Relaxed crystal structures

MnIr3Al2 (P-3m1), relaxed in r2SCAN:
{"group": "P-3m1", "cell": {"a": 4.251, "c": 5.22}, "sites": [["Mn", "1a", 0, 0, 0], ["Al", "2d", "1/3", "2/3", 0.3266], ["Ir", "1b", 0, 0, 0.5], ["Ir", "2d", "1/3", "2/3", 0.825]]}

MnOs3Al2 (P-3m1), relaxed in r2SCAN:
{"group": "P-3m1", "cell": {"a": 4.218, "c": 5.194}, "sites": [["Mn", "1a", 0, 0, 0], ["Al", "2d", "1/3", "2/3", 0.3391], ["Os", "1b", 0, 0, 0.5], ["Os", "2d", "1/3", "2/3", 0.841]]}

MnAlB (Cmcm), relaxed in r2SCAN:
{"group": "Cmcm", "cell": {"a": 2.983, "b": 14.076, "c": 3}, "sites": [["Mn", "4c", 0, 0.4148, 0.25], ["Al", "4c", 0, 0.191, 0.25], ["B", "4c", 0, 0.0305, 0.25]]}

MnIr2Al3 (P-3m1), relaxed in r2SCAN:
{"group": "P-3m1", "cell": {"a": 4.259, "c": 5.256}, "sites": [["Mn", "1a", 0, 0, 0], ["Ir", "2d", "1/3", "2/3", 0.32], ["Al", "1b", 0, 0, 0.5], ["Al", "2d", "1/3", "2/3", 0.8217]]}

MnOsAl4 (P4/mmm), relaxed in r2SCAN:
{"group": "P4/mmm", "cell": {"a": 3.137, "c": 8.494}, "sites": [["Os", "1a", 0, 0, 0], ["Mn", "1d", 0.5, 0.5, 0.5], ["Al", "2g", 0, 0, 0.3371], ["Al", "2h", 0.5, 0.5, 0.158]]}

MnIrAl4 (Pmmm), relaxed in r2SCAN:
{"group": "Pmmm", "cell": {"a": 2.896, "b": 3.525, "c": 8.183}, "sites": [["Mn", "1a", 0, 0, 0], ["Ir", "1h", 0.5, 0.5, 0.5], ["Al", "2q", 0, 0, 0.3378], ["Al", "2t", 0.5, 0.5, 0.1614]]}

MnIrAl4 (Pmmm), no spin, relaxed in r2SCAN:
{"group": "Pmmm", "cell": {"a": 3.003, "b": 3.223, "c": 8.319}, "sites": [["Mn", "1a", 0, 0, 0], ["Ir", "1h", 0.5, 0.5, 0.5], ["Al", "2q", 0, 0, 0.3316], ["Al", "2t", 0.5, 0.5, 0.1504]]}

MnOsAl3 (I4mm), relaxed in r2SCAN:
{"group": "I4mm", "cell": {"a": 3.099, "c": 14.457}, "sites": [["Al", "2a", 0, 0, 0], ["Al", "2a", 0, 0, 0.188], ["Mn", "2a", 0, 0, 0.3925], ["Os", "2a", 0, 0, 0.5976], ["Al", "2a", 0, 0, 0.7971]]}

MnOsAl3 (P4/mmm), relaxed in r2SCAN:
{"group": "P4/mmm", "cell": {"a": 3.117, "c": 14.242}, "sites": [["Al", "1a", 0, 0, 0], ["Os", "2h", 0.5, 0.5, 0.1061], ["Al", "2g", 0, 0, 0.1925], ["Al", "2h", 0.5, 0.5, 0.3013], ["Mn", "2g", 0, 0, 0.3996], ["Al", "1d", 0.5, 0.5, 0.5]]}

MnRuAl3 (I4mm), relaxed in r2SCAN:
{"group": "I4mm", "cell": {"a": 3.068, "c": 14.647}, "sites": [["Al", "2a", 0, 0, 0], ["Al", "2a", 0, 0, 0.1856], ["Mn", "2a", 0, 0, 0.3927], ["Ru", "2a", 0, 0, 0.5969], ["Al", "2a", 0, 0, 0.797]]}

MnRuAl3 (P4mm), relaxed in r2SCAN:
{"group": "P4mm", "cell": {"a": 3.105, "c": 14.281}, "sites": [["Ru", "1a", 0, 0, 0], ["Al", "1b", 0.5, 0.5, 0.0945], ["Al", "1a", 0, 0, 0.2032], ["Ru", "1b", 0.5, 0.5, 0.2949], ["Al", "1a", 0, 0, 0.3932], ["Mn", "1b", 0.5, 0.5, 0.4981], ["Al", "1a", 0, 0, 0.5975], ["Mn", "1b", 0.5, 0.5, 0.6993], ["Al", "1a", 0, 0, 0.7963], ["Al", "1b", 0.5, 0.5, 0.9062]]}

MnRuAl3 (P3m1), relaxed in r2SCAN:
{"group": "P3m1", "cell": {"a": 4.263, "c": 5.132}, "sites": [["Al", "1a", 0, 0, 0], ["Ru", "1b", "1/3", "2/3", 0.0416], ["Al", "1b", "1/3", "2/3", 0.5413], ["Mn", "1c", "2/3", "1/3", 0.7869], ["Al", "1c", "2/3", "1/3", 0.2812]]}
